Relaxed structures from a DFT study of these cases:
- HfCl4 adsorbed on a full inhibitor layer of bis(dimethylamino)dimethylsilane (bound by SiMe2(NMe2)2 → SiC6H17N2* + ½ H2; 1.9 per nm²) on bare Ru(0001)
- the reaction HfCl4 → HfCl3* + Cl* at a full inhibitor layer of bis(dimethylamino)dimethylsilane (bound by SiMe2(NMe2)2 → SiC6H17N2* + ½ H2; 1.9 per nm²) on bare Ru(0001)
- the reaction [C6H17N2Si]* + HfCl4 → Cl* + [C6H17N2Si]HfCl3* at a full inhibitor layer of bis(dimethylamino)dimethylsilane (bound by SiMe2(NMe2)2 → SiC6H17N2* + ½ H2; 1.9 per nm²) on bare Ru(0001)
- HfCl4 adsorbed on a full inhibitor layer of bis(dimethylamino)dimethylsilane (bound by SiMe2(NMe2)2 → SiC6H17N2* + ½ H2; 1.9 per nm²), less one molecule per cell, on bare Ru(0001)
- the reaction HfCl4 → HfCl3* + Cl* at a full inhibitor layer of bis(dimethylamino)dimethylsilane (bound by SiMe2(NMe2)2 → SiC6H17N2* + ½ H2; 1.9 per nm²), less one molecule per cell, on bare Ru(0001)

They can include metastable forms and reference structures, such as a clean host or a free molecule. Learned potentials proposed many of the starting structures, and made any amorphous part.

A slab (C18H51N6Ru100Si3), relaxed in r2SCAN+rVV10 with the first 50 atoms held:
178
Lattice="13.485 0 0 -6.7425 11.6784 0 0 0 25" pbc="T T F"
Ru 0 1.557 6
Ru 2.697 1.557 6
Ru 5.394 1.557 6
Ru 8.091 1.557 6
Ru 10.788 1.557 6
Ru -1.349 3.893 6
Ru 1.348 3.893 6
Ru 4.045 3.893 6
Ru 6.742 3.893 6
Ru 9.439 3.893 6
Ru -2.697 6.229 6
Ru 0 6.229 6
Ru 2.697 6.229 6
Ru 5.394 6.229 6
Ru 8.091 6.229 6
Ru -4.046 8.564 6
Ru -1.349 8.564 6
Ru 1.348 8.564 6
Ru 4.045 8.564 6
Ru 6.742 8.564 6
Ru -5.394 10.9 6
Ru -2.697 10.9 6
Ru 0 10.9 6
Ru 2.697 10.9 6
Ru 5.394 10.9 6
Ru 1.348 0.779 8.126
Ru 4.045 0.779 8.126
Ru 6.742 0.779 8.126
Ru 9.439 0.779 8.126
Ru 12.136 0.779 8.126
Ru 0 3.114 8.126
Ru 2.697 3.114 8.126
Ru 5.394 3.114 8.126
Ru 8.091 3.114 8.126
Ru 10.788 3.114 8.126
Ru -1.349 5.45 8.126
Ru 1.348 5.45 8.126
Ru 4.045 5.45 8.126
Ru 6.742 5.45 8.126
Ru 9.439 5.45 8.126
Ru -2.697 7.786 8.126
Ru 0 7.786 8.126
Ru 2.697 7.786 8.126
Ru 5.394 7.786 8.126
Ru 8.091 7.786 8.126
Ru -4.046 10.121 8.126
Ru -1.349 10.121 8.126
Ru 1.348 10.121 8.126
Ru 4.045 10.121 8.126
Ru 6.742 10.121 8.126
Ru 8.079 1.555 10.248
Ru 10.8 1.557 10.247
Ru 9.447 3.887 10.246
Ru -2.694 6.216 10.245
Ru 0.003 6.234 10.244
Ru 5.382 6.229 10.204
Ru 8.105 6.235 10.235
Ru 1.345 8.561 10.241
Ru -2.709 10.896 10.227
Ru 0.005 10.899 10.246
Ru 2.696 10.894 10.249
Ru -0.012 1.557 10.273
Ru 2.694 1.559 10.26
Ru 5.384 1.565 10.277
Ru -1.339 3.882 10.251
Ru 1.346 3.886 10.261
Ru 4.046 3.896 10.27
Ru 6.731 3.885 10.267
Ru 2.703 6.222 10.255
Ru -4.047 8.579 10.252
Ru -1.345 8.56 10.253
Ru 4.044 8.567 10.259
Ru 6.74 8.569 10.257
Ru -5.387 10.897 10.257
Ru 5.398 10.907 10.252
Ru 1.352 0.772 12.288
Ru 4.021 0.765 12.33
Ru 6.784 0.776 12.29
Ru 9.392 0.755 12.267
Ru 2.7 3.13 12.297
Ru 8.087 3.117 12.279
Ru 10.741 3.133 12.329
Ru -1.332 5.475 12.269
Ru 1.378 5.467 12.283
Ru 6.77 5.476 12.273
Ru 9.417 5.454 12.269
Ru -2.698 7.734 12.306
Ru 0.033 7.775 12.298
Ru 2.656 7.809 12.301
Ru 5.385 7.802 12.331
Ru 8.121 7.827 12.288
Ru -1.334 10.114 12.298
Ru 1.358 10.114 12.299
Ru 4.036 10.088 12.277
Ru 6.773 10.104 12.297
Ru 12.11 0.736 12.383
Ru 0.009 3.119 12.379
Ru 5.387 3.121 12.426
Ru 4.066 5.471 12.365
Ru -4.021 10.112 12.428
C 5.434 6.168 13.939
H 6.598 5.935 14.027
C -2.677 10.706 14.041
H -1.517 10.456 14.076
H 4.051 0.159 14.221
H -2.66 7.144 14.297
H 5.408 7.25 14.296
C 10.422 3.236 14.457
H 9.705 0.621 14.617
N 11.852 0.645 14.644
N -0.116 3.209 14.655
H -1.148 5.073 14.717
H 0.612 5.198 14.718
H 3.74 10.708 14.692
H 7.222 2.193 14.823
H 9.503 2.737 14.777
N 5.51 3.419 14.83
H 7.568 3.936 14.77
H 10.355 4.268 14.821
H 0.381 0.041 14.903
H 1.308 1.657 14.913
H 1.95 3.287 14.873
H 5.949 10.422 14.942
C 10.549 0.066 15.047
C -0.23 4.616 15.103
H 2.605 5.26 15.132
H -4.153 7.762 15.076
H 3.673 2.44 15.195
Si 11.861 2.371 15.156
C 1.124 2.679 15.243
C 6.918 3.173 15.21
H -0.467 7.85 15.215
H 5.1 1.414 15.272
C -3.137 7.431 15.286
C 6.132 11.457 15.258
Si 5.022 5.095 15.378
H -0.19 11.243 15.436
C 4.708 2.395 15.521
H 7.524 6.519 15.633
H -5.265 9.796 15.742
H -3.173 6.478 15.838
Si -2.836 10.087 15.828
C 3.275 5.231 15.991
N -2.373 8.421 15.97
H 10.442 0.057 16.142
H -0.229 4.684 16.2
C -1.001 8.001 16.172
H 1.106 2.728 16.342
H 7.055 3.182 16.301
H 6.094 11.501 16.355
H 3.197 6.197 16.499
C -4.575 10.242 16.463
C -0.393 11.334 16.507
H 4.759 2.508 16.617
C 7.338 6.115 16.629
H -4.85 11.292 16.585
H 2.949 4.452 16.679
N 6.007 5.557 16.731
H -0.981 7.049 16.718
H 6.586 0.686 16.808
H 8.125 5.372 16.838
H -0.453 8.737 16.757
N -1.773 11.021 16.829
C 11.857 2.367 17.043
H 0.315 10.678 17.034
H 7.466 6.937 17.346
H 10.938 1.899 17.406
H -1.642 3.395 17.414
H -4.703 9.736 17.423
H -0.786 1.855 17.514
C 5.739 5.06 18.065
H 4.711 4.711 18.154
H 6.404 4.225 18.34
C -2.001 11.108 18.259
H -3.047 10.923 18.503
H 5.001 0.432 18.624
H 5.889 5.853 18.81
H -1.389 10.387 18.824

A slab (C18H51N6Ru100Si3), relaxed in r2SCAN+rVV10 with the first 50 atoms held:
178
Lattice="13.485 0 0 -6.7425 11.6784 0 0 0 25" pbc="T T F"
Ru 0 1.557 6
Ru 2.697 1.557 6
Ru 5.394 1.557 6
Ru 8.091 1.557 6
Ru 10.788 1.557 6
Ru -1.349 3.893 6
Ru 1.348 3.893 6
Ru 4.045 3.893 6
Ru 6.742 3.893 6
Ru 9.439 3.893 6
Ru -2.697 6.229 6
Ru 0 6.229 6
Ru 2.697 6.229 6
Ru 5.394 6.229 6
Ru 8.091 6.229 6
Ru -4.046 8.564 6
Ru -1.349 8.564 6
Ru 1.348 8.564 6
Ru 4.045 8.564 6
Ru 6.742 8.564 6
Ru -5.394 10.9 6
Ru -2.697 10.9 6
Ru 0 10.9 6
Ru 2.697 10.9 6
Ru 5.394 10.9 6
Ru 1.348 0.779 8.126
Ru 4.045 0.779 8.126
Ru 6.742 0.779 8.126
Ru 9.439 0.779 8.126
Ru 12.136 0.779 8.126
Ru 0 3.114 8.126
Ru 2.697 3.114 8.126
Ru 5.394 3.114 8.126
Ru 8.091 3.114 8.126
Ru 10.788 3.114 8.126
Ru -1.349 5.45 8.126
Ru 1.348 5.45 8.126
Ru 4.045 5.45 8.126
Ru 6.742 5.45 8.126
Ru 9.439 5.45 8.126
Ru -2.697 7.786 8.126
Ru 0 7.786 8.126
Ru 2.697 7.786 8.126
Ru 5.394 7.786 8.126
Ru 8.091 7.786 8.126
Ru -4.046 10.121 8.126
Ru -1.349 10.121 8.126
Ru 1.348 10.121 8.126
Ru 4.045 10.121 8.126
Ru 6.742 10.121 8.126
Ru 8.088 1.552 10.244
Ru 10.798 1.556 10.248
Ru -1.342 3.88 10.249
Ru 4.05 3.906 10.23
Ru 9.447 3.889 10.25
Ru 0.007 6.234 10.247
Ru 2.701 6.224 10.244
Ru 5.393 6.228 10.245
Ru 8.093 6.23 10.243
Ru -1.352 8.584 10.219
Ru -5.4 10.907 10.249
Ru 2.697 10.894 10.245
Ru 5.396 10.9 10.247
Ru -0.006 1.56 10.272
Ru 2.695 1.559 10.261
Ru 5.398 1.555 10.258
Ru 1.343 3.886 10.277
Ru 6.74 3.887 10.269
Ru -2.7 6.23 10.252
Ru -4.044 8.56 10.257
Ru 1.351 8.561 10.259
Ru 4.047 8.562 10.263
Ru 6.745 8.568 10.254
Ru -2.686 10.903 10.25
Ru -0.011 10.895 10.255
Ru 4.046 0.733 12.304
Ru 9.413 0.747 12.264
Ru 1.391 0.775 12.29
Ru 6.748 0.755 12.318
Ru 2.725 3.12 12.327
Ru 5.397 3.114 12.336
Ru 8.084 3.122 12.288
Ru 10.727 3.111 12.317
Ru -1.346 5.441 12.277
Ru 1.355 5.485 12.276
Ru 6.791 5.46 12.287
Ru 9.406 5.465 12.284
Ru -2.709 7.785 12.322
Ru 0.013 7.791 12.321
Ru 2.707 7.772 12.301
Ru 5.393 7.787 12.313
Ru 8.096 7.79 12.294
Ru -4.087 10.149 12.296
Ru 1.387 10.115 12.291
Ru 4.03 10.085 12.288
Ru 6.763 10.094 12.284
Ru 12.125 0.741 12.367
Ru -0.012 3.131 12.397
Ru 4.055 5.447 12.374
Ru -1.358 10.122 12.399
C 4.12 4.085 14.027
C -1.37 8.669 13.981
H -0.452 7.958 14.147
H 3.243 3.375 14.217
H 5.044 3.408 14.221
H -2.271 7.952 14.18
C 10.248 3.035 14.416
H -1.601 5.08 14.382
H 6.076 7.586 14.421
H 7.189 0.401 14.565
N 12.066 0.658 14.627
H 0.694 0.459 14.712
H 9.386 2.404 14.675
N -0.308 3.393 14.684
H 0.137 5.46 14.661
H -3.937 9.49 14.666
H 4.255 10.514 14.706
H 9.977 0.279 14.822
H 10.03 4.028 14.831
H 7.381 5.398 14.764
C -0.687 4.798 14.945
H 6.534 10.634 14.85
C 13.283 0.012 15.149
Si 11.781 2.359 15.143
H 2.645 7.01 15.098
H 1.933 10.034 15.117
C 4.191 11.528 15.128
H 1.651 3.885 15.203
H 1.319 2.164 15.291
H 5.66 0.533 15.469
C 0.906 3.148 15.488
C 5.714 7.428 15.476
C 6.701 0.226 15.558
Si 4.2 5.1 15.629
H 4.748 7.921 15.57
Si -1.229 9.409 15.723
C -3.98 9.814 15.714
H 3.893 2.166 15.803
C 6.932 5.383 15.78
N 5.643 6.037 15.816
H -4.67 10.662 15.766
C 2.796 6.305 15.922
H -0.916 4.97 16.007
N 0.053 10.529 15.969
H 6.84 4.34 16.092
H 1.854 5.782 16.09
H 6.45 7.95 16.103
C 1.418 10.064 16.093
H 13.332 0.064 16.247
N -2.678 10.21 16.195
H 4.224 11.448 16.223
H 7.217 0.885 16.273
H -4.423 8.984 16.294
H 7.643 5.891 16.446
H -0.022 7.347 16.54
H 1.451 9.058 16.513
H 0.705 3.26 16.562
C 3.971 2.518 16.833
H 3.014 6.871 16.834
H -1.76 7.279 16.831
C -0.887 7.94 16.846
H 1.983 10.729 16.76
N 4.261 3.929 16.902
C 11.722 2.333 17.027
H 4.763 1.933 17.32
H 3.028 2.268 17.348
H 10.777 1.892 17.351
H -1.748 3.353 17.421
H -0.953 1.784 17.512
C -2.741 10.715 17.556
H -3.426 11.568 17.609
H -0.729 8.256 17.88
H -1.755 11.049 17.885
C 4.414 4.382 18.271
H 4.694 5.436 18.295
H -3.104 9.957 18.269
H 5.203 3.814 18.784
H 3.487 4.253 18.852

A slab (C18Cl4H51HfN6Ru100Si3), relaxed in r2SCAN+rVV10 with the first 50 atoms held:
183
Lattice="13.485 0 0 -6.7425 11.6784 0 0 0 27.5" pbc="T T F"
Ru 0 1.557 6
Ru 2.697 1.557 6
Ru 5.394 1.557 6
Ru 8.091 1.557 6
Ru 10.788 1.557 6
Ru -1.349 3.893 6
Ru 1.348 3.893 6
Ru 4.045 3.893 6
Ru 6.742 3.893 6
Ru 9.439 3.893 6
Ru -2.697 6.229 6
Ru 0 6.229 6
Ru 2.697 6.229 6
Ru 5.394 6.229 6
Ru 8.091 6.229 6
Ru -4.046 8.564 6
Ru -1.349 8.564 6
Ru 1.348 8.564 6
Ru 4.045 8.564 6
Ru 6.742 8.564 6
Ru -5.394 10.9 6
Ru -2.697 10.9 6
Ru 0 10.9 6
Ru 2.697 10.9 6
Ru 5.394 10.9 6
Ru 1.348 0.779 8.126
Ru 4.045 0.779 8.126
Ru 6.742 0.779 8.126
Ru 9.439 0.779 8.126
Ru 12.136 0.779 8.126
Ru 0 3.114 8.126
Ru 2.697 3.114 8.126
Ru 5.394 3.114 8.126
Ru 8.091 3.114 8.126
Ru 10.788 3.114 8.126
Ru -1.349 5.45 8.126
Ru 1.348 5.45 8.126
Ru 4.045 5.45 8.126
Ru 6.742 5.45 8.126
Ru 9.439 5.45 8.126
Ru -2.697 7.786 8.126
Ru 0 7.786 8.126
Ru 2.697 7.786 8.126
Ru 5.394 7.786 8.126
Ru 8.091 7.786 8.126
Ru -4.046 10.121 8.126
Ru -1.349 10.121 8.126
Ru 1.348 10.121 8.126
Ru 4.045 10.121 8.126
Ru 6.742 10.121 8.126
Ru 8.087 1.554 10.239
Ru 4.047 3.892 10.245
Ru -2.704 6.227 10.243
Ru 0.011 6.229 10.245
Ru 5.394 6.219 10.227
Ru -4.046 8.563 10.24
Ru -1.351 8.577 10.212
Ru 6.739 8.556 10.248
Ru -5.398 10.91 10.236
Ru -0.007 1.57 10.273
Ru 2.689 1.56 10.254
Ru 5.392 1.553 10.259
Ru 10.794 1.558 10.269
Ru -1.348 3.879 10.252
Ru 1.352 3.89 10.259
Ru 6.736 3.896 10.253
Ru 9.447 3.888 10.251
Ru 2.724 6.218 10.251
Ru 8.086 6.219 10.252
Ru 1.355 8.575 10.283
Ru 4.042 8.575 10.251
Ru -2.697 10.905 10.261
Ru -0.004 10.898 10.256
Ru 2.685 10.899 10.267
Ru 5.388 10.907 10.273
Ru 1.387 0.805 12.288
Ru 4.05 0.792 12.299
Ru 6.722 0.799 12.292
Ru 9.418 0.766 12.28
Ru 2.711 3.092 12.292
Ru 5.394 3.109 12.304
Ru 8.063 3.133 12.286
Ru 10.736 3.118 12.35
Ru -1.364 5.447 12.269
Ru 6.747 5.446 12.29
Ru 9.412 5.446 12.282
Ru 1.37 5.473 12.268
Ru -2.687 7.781 12.291
Ru -0.017 7.785 12.298
Ru 2.726 7.776 12.311
Ru 5.405 7.806 12.274
Ru 8.1 7.773 12.311
Ru -4.079 10.119 12.294
Ru -1.359 10.114 12.348
Ru 4.04 10.115 12.297
Ru 6.717 10.098 12.272
Ru 12.149 0.767 12.379
Ru 0.023 3.162 12.391
Ru 4.052 5.475 12.397
Ru 1.325 10.158 12.396
C -1.337 8.687 13.977
H -0.48 7.887 14.102
C 3.322 6.203 14.3
H 3.27 7.329 14.331
H -2.251 8.11 14.308
H -1.468 5.164 14.428
Cl -4.936 8.992 14.399
H 1.024 0.718 14.497
C 10.454 3.06 14.492
H 2.274 5.878 14.477
H 5.783 3.953 14.649
H 5.6 8.242 14.564
H -3.083 11.087 14.625
N 12.379 0.782 14.676
N -0.114 3.519 14.691
H 0.245 5.606 14.682
H 7.014 6.206 14.68
H 8.551 0.511 14.75
H 9.622 2.405 14.78
H 4.708 10.602 14.784
H 6.805 0.578 14.936
H 10.2 4.053 14.884
H 6.979 10.861 14.859
H 4.839 2.52 15.046
H 1.925 3.962 14.968
C -0.54 4.906 14.975
H 2.917 9.843 14.959
N 0.876 10.308 14.956
C 0.207 0.251 15.068
H 10.387 0.277 15.175
Si 12.021 2.455 15.197
C 7.707 0.058 15.278
H 1.516 2.309 15.346
C 4.65 11.566 15.302
C 1.158 3.329 15.419
H 1.869 8.518 15.412
C 5.375 3.372 15.484
Si -0.714 9.605 15.463
C 2.02 9.59 15.522
H 3.948 0.814 15.651
C 5.487 8.195 15.677
C -2.912 11.401 15.656
C 6.905 6.214 15.783
Si 4.066 5.787 15.948
H -0.754 5.053 16.045
H 4.526 8.62 15.96
H 6.316 8.838 16.041
H 0.405 0.398 16.141
H 6.224 2.977 16.064
H 7.748 6.839 16.133
H 6.986 5.207 16.184
N 5.606 6.813 16.192
N -1.749 10.749 16.207
H -3.811 11.158 16.242
N 4.507 4.184 16.317
H 7.826 0.231 16.361
H 0.154 7.441 16.374
H 4.857 11.424 16.374
H 1.044 3.595 16.479
H 2.172 9.825 16.59
C -0.359 8.311 16.79
C 12.038 2.427 17.083
H 3.457 2.543 17.116
H 2.764 7.475 17.229
H -1.323 7.972 17.181
H 1.995 5.902 17.272
C 2.964 6.406 17.328
H -0.592 1.907 17.524
H 11.13 1.946 17.452
H -1.451 3.444 17.484
C 4.003 3.433 17.454
H 5.46 0.612 17.57
H 0.238 8.658 17.636
C -1.47 11.207 17.554
H -0.593 10.714 17.974
H 4.829 3.091 18.09
H 3.332 4.03 18.067
Hf 6.328 7.531 18.078
Cl 8.384 8.623 18.169
H -2.32 11.008 18.222
H 3.364 6.235 18.331
Cl 4.792 8.953 19.073
Cl 6.421 5.575 19.309

A slab (C18Cl4H51HfN6Ru100Si3), relaxed in r2SCAN+rVV10 with the first 50 atoms held:
183
Lattice="13.485 0 0 -6.7425 11.6784 0 0 0 27.5" pbc="T T F"
Ru 0 1.557 6
Ru 2.697 1.557 6
Ru 5.394 1.557 6
Ru 8.091 1.557 6
Ru 10.788 1.557 6
Ru -1.349 3.893 6
Ru 1.348 3.893 6
Ru 4.045 3.893 6
Ru 6.742 3.893 6
Ru 9.439 3.893 6
Ru -2.697 6.229 6
Ru 0 6.229 6
Ru 2.697 6.229 6
Ru 5.394 6.229 6
Ru 8.091 6.229 6
Ru -4.046 8.564 6
Ru -1.349 8.564 6
Ru 1.348 8.564 6
Ru 4.045 8.564 6
Ru 6.742 8.564 6
Ru -5.394 10.9 6
Ru -2.697 10.9 6
Ru 0 10.9 6
Ru 2.697 10.9 6
Ru 5.394 10.9 6
Ru 1.348 0.779 8.126
Ru 4.045 0.779 8.126
Ru 6.742 0.779 8.126
Ru 9.439 0.779 8.126
Ru 12.136 0.779 8.126
Ru 0 3.114 8.126
Ru 2.697 3.114 8.126
Ru 5.394 3.114 8.126
Ru 8.091 3.114 8.126
Ru 10.788 3.114 8.126
Ru -1.349 5.45 8.126
Ru 1.348 5.45 8.126
Ru 4.045 5.45 8.126
Ru 6.742 5.45 8.126
Ru 9.439 5.45 8.126
Ru -2.697 7.786 8.126
Ru 0 7.786 8.126
Ru 2.697 7.786 8.126
Ru 5.394 7.786 8.126
Ru 8.091 7.786 8.126
Ru -4.046 10.121 8.126
Ru -1.349 10.121 8.126
Ru 1.348 10.121 8.126
Ru 4.045 10.121 8.126
Ru 6.742 10.121 8.126
Ru 8.084 1.552 10.247
Ru -1.345 3.883 10.248
Ru 4.044 3.888 10.238
Ru 6.733 3.895 10.248
Ru 9.448 3.887 10.246
Ru -2.698 6.232 10.238
Ru 5.387 6.216 10.241
Ru -4.039 8.562 10.246
Ru -1.35 8.588 10.225
Ru 4.045 8.578 10.247
Ru -0.009 10.9 10.247
Ru -0.007 1.561 10.272
Ru 2.693 1.559 10.25
Ru 5.398 1.553 10.256
Ru 10.799 1.56 10.253
Ru 1.349 3.895 10.253
Ru 0.009 6.237 10.255
Ru 2.708 6.207 10.26
Ru 8.089 6.23 10.254
Ru 1.347 8.562 10.266
Ru 6.741 8.567 10.257
Ru -5.401 10.916 10.252
Ru -2.686 10.903 10.261
Ru 2.702 10.898 10.25
Ru 5.389 10.908 10.27
Ru 1.378 0.799 12.285
Ru 4.052 0.795 12.303
Ru 6.726 0.784 12.31
Ru 9.399 0.779 12.279
Ru 2.73 3.127 12.288
Ru 5.396 3.105 12.306
Ru 8.06 3.122 12.283
Ru 10.753 3.163 12.328
Ru 6.776 5.411 12.284
Ru -1.333 5.46 12.259
Ru 1.363 5.462 12.291
Ru 9.413 5.45 12.28
Ru -2.679 7.775 12.315
Ru -0.005 7.796 12.33
Ru 2.673 7.796 12.286
Ru 5.374 7.767 12.299
Ru 8.102 7.785 12.3
Ru -4.069 10.145 12.291
Ru 1.381 10.133 12.307
Ru 4.021 10.1 12.283
Ru 6.748 10.119 12.309
Ru 12.109 0.775 12.39
Ru 0.016 3.146 12.372
Ru 4.092 5.467 12.414
Ru -1.344 10.125 12.395
C -1.414 8.739 14.02
C 4.449 6.676 14.206
H 5.199 7.546 14.213
H -2.335 8.037 14.173
H -0.523 8.013 14.189
Cl -5.334 9.281 14.292
C 10.563 3.522 14.446
H 9.658 1.039 14.461
H 3.489 7.169 14.499
N 0.023 3.236 14.642
H 7.428 6.441 14.585
H 1.54 10.04 14.58
N 11.786 0.831 14.684
H 10.657 4.582 14.722
H 1.028 5.093 14.711
H 3.528 11.051 14.676
H 1.213 1.496 14.755
H 2.1 3.002 14.757
H 9.594 3.181 14.828
H 6.813 3.533 14.818
H -0.732 5.223 14.823
H 4.528 0.302 14.907
C 10.402 0.413 14.987
H 5.672 10.552 15.045
H 2.797 0.049 15.118
C 1.2 2.513 15.143
C 0.128 4.624 15.138
H 0.207 0.051 15.245
Si 11.93 2.557 15.168
H 7.062 0.538 15.351
C 5.895 11.552 15.421
H 1.22 8.581 15.527
C 3.76 0.047 15.646
H 3.885 3.602 15.561
H 8.592 5.566 15.609
C 7.637 6.088 15.609
C 1.287 9.669 15.606
Si 4.88 5.787 15.747
Si -1.419 9.423 15.805
C 6.849 3.757 15.893
H 10.185 0.485 16.064
N 6.565 5.198 16.132
H 6.149 8.448 16.075
H 4.408 8.754 16.069
N 0.077 10.244 16.119
H 1.239 2.499 16.243
H 0.202 4.645 16.236
H 2.727 4.745 16.234
H 7.748 7.001 16.232
H 2.144 9.922 16.247
N -2.724 10.438 16.25
H 7.838 3.521 16.285
C 3.767 4.419 16.277
C 0.191 11.676 16.308
H 3.736 0.848 16.405
H 6.105 3.148 16.408
H 5.689 11.592 16.5
H -2.324 7.243 16.651
H -0.566 7.289 16.676
C 5.243 8.393 16.678
H 6.049 0.384 16.812
H -4.728 10.181 16.843
H 7.805 0.22 16.937
C -1.465 7.882 16.874
C 11.946 2.585 17.052
N 4.971 7.004 17.143
H 3.975 4.045 17.282
C -3.712 10.104 17.256
H 11.059 2.084 17.448
H -1.594 3.618 17.405
H 2.924 7.518 17.407
H -0.665 2.118 17.513
H 5.365 9.043 17.544
H -3.582 9.089 17.625
H -1.474 8.117 17.94
C 3.746 7.076 17.982
H -3.651 10.787 18.116
Hf 6.747 5.947 18.223
H 3.45 6.09 18.329
Cl 8.887 4.979 18.397
H 3.938 7.712 18.849
Cl 7.246 8.008 19.226
Cl 5.488 4.613 19.638

A slab (C12Cl4H34HfN4Ru100Si2), relaxed in r2SCAN+rVV10 with the first 50 atoms held:
157
Lattice="13.485 0 0 -6.7425 11.6784 0 0 0 25" pbc="T T F"
Ru 0 1.557 6
Ru 2.697 1.557 6
Ru 5.394 1.557 6
Ru 8.091 1.557 6
Ru 10.788 1.557 6
Ru -1.349 3.893 6
Ru 1.348 3.893 6
Ru 4.045 3.893 6
Ru 6.742 3.893 6
Ru 9.439 3.893 6
Ru -2.697 6.229 6
Ru 0 6.229 6
Ru 2.697 6.229 6
Ru 5.394 6.229 6
Ru 8.091 6.229 6
Ru -4.046 8.564 6
Ru -1.349 8.564 6
Ru 1.348 8.564 6
Ru 4.045 8.564 6
Ru 6.742 8.564 6
Ru -5.394 10.9 6
Ru -2.697 10.9 6
Ru 0 10.9 6
Ru 2.697 10.9 6
Ru 5.394 10.9 6
Ru 1.348 0.779 8.126
Ru 4.045 0.779 8.126
Ru 6.742 0.779 8.126
Ru 9.439 0.779 8.126
Ru 12.136 0.779 8.126
Ru 0 3.114 8.126
Ru 2.697 3.114 8.126
Ru 5.394 3.114 8.126
Ru 8.091 3.114 8.126
Ru 10.788 3.114 8.126
Ru -1.349 5.45 8.126
Ru 1.348 5.45 8.126
Ru 4.045 5.45 8.126
Ru 6.742 5.45 8.126
Ru 9.439 5.45 8.126
Ru -2.697 7.786 8.126
Ru 0 7.786 8.126
Ru 2.697 7.786 8.126
Ru 5.394 7.786 8.126
Ru 8.091 7.786 8.126
Ru -4.046 10.121 8.126
Ru -1.349 10.121 8.126
Ru 1.348 10.121 8.126
Ru 4.045 10.121 8.126
Ru 6.742 10.121 8.126
Ru 2.686 1.557 10.245
Ru 5.391 1.558 10.249
Ru 8.09 1.562 10.236
Ru 10.802 1.559 10.248
Ru 2.7 6.223 10.246
Ru 5.4 6.219 10.249
Ru -2.708 10.899 10.242
Ru 0.01 10.903 10.206
Ru 2.699 10.898 10.244
Ru 5.394 10.901 10.25
Ru -0.007 1.558 10.277
Ru -1.34 3.881 10.26
Ru 1.343 3.887 10.26
Ru 4.057 3.893 10.254
Ru 6.729 3.901 10.274
Ru 9.441 3.89 10.256
Ru -2.695 6.222 10.253
Ru -0.007 6.233 10.262
Ru 8.086 6.231 10.257
Ru -4.035 8.573 10.285
Ru -1.354 8.562 10.259
Ru 1.339 8.565 10.256
Ru 4.043 8.563 10.258
Ru 6.748 8.568 10.252
Ru -5.396 10.9 10.25
Ru 6.759 0.745 12.277
Ru 1.371 0.784 12.28
Ru 4.043 0.775 12.283
Ru 9.401 0.762 12.261
Ru 2.684 3.089 12.271
Ru 8.096 3.109 12.271
Ru 10.74 3.118 12.334
Ru -1.353 5.439 12.281
Ru 1.352 5.449 12.267
Ru 9.424 5.437 12.273
Ru 4.006 5.459 12.334
Ru 2.703 7.808 12.281
Ru 5.386 7.815 12.28
Ru 8.084 7.805 12.276
Ru 1.363 10.144 12.29
Ru 4.03 10.086 12.277
Ru 6.735 10.103 12.282
Ru -1.317 10.184 12.291
Ru 12.113 0.735 12.374
Ru 0.023 3.107 12.406
Ru 5.391 3.084 12.367
Ru 6.756 5.484 12.392
Ru -2.722 7.733 12.364
Ru 0.039 7.786 12.361
Ru -4.059 10.143 12.388
C 10.432 3.138 14.462
C 3.724 5.466 14.464
H 5.451 7.518 14.499
N 11.966 0.591 14.629
H 7.575 2.803 14.573
N 5.472 3.021 14.615
H -1.199 5.054 14.607
H 9.83 0.421 14.727
H 4.444 1.182 14.747
N -0.126 3.21 14.714
N 6.63 5.732 14.684
H 7.207 7.766 14.734
Hf -1.605 9.434 14.66
H 3.967 10.564 14.695
H 0.557 0.18 14.828
H 6.67 1.3 14.791
H 3.417 2.62 14.818
H 9.532 2.605 14.78
H 2.834 4.908 14.765
H 0.559 5.207 14.79
Cl -2.763 7.261 14.837
Cl 0.463 8.004 14.822
H 6.254 10.443 14.783
H 10.355 4.155 14.861
H 3.581 6.481 14.856
Cl -3.937 10.345 14.93
H 1.461 1.831 15.005
H 8.689 5.995 14.961
C 6.349 7.146 15.018
C 4.362 2.201 15.145
C 6.708 2.36 15.066
C -0.316 4.628 15.095
C 3.987 11.59 15.089
Si 11.88 2.304 15.175
Si 5.231 4.722 15.168
C 6.343 11.471 15.166
H 8.133 4.364 15.323
C 1.068 2.745 15.444
H 1.833 3.514 15.368
C 7.882 5.412 15.401
H 6.182 7.273 16.098
H 4.398 2.131 16.24
H 6.831 2.417 16.156
H -0.442 4.75 16.18
H 3.954 11.534 16.185
H 6.325 11.432 16.263
Cl -0.763 10.858 16.392
H 0.861 2.59 16.511
H 7.8 5.683 16.461
C 5.227 4.663 17.049
C 11.814 2.25 17.057
H 10.813 1.94 17.367
H 4.29 4.228 17.405
H 12.528 1.575 17.533
H -1.513 3.246 17.477
H 6.046 4.09 17.488
H 5.275 5.674 17.46
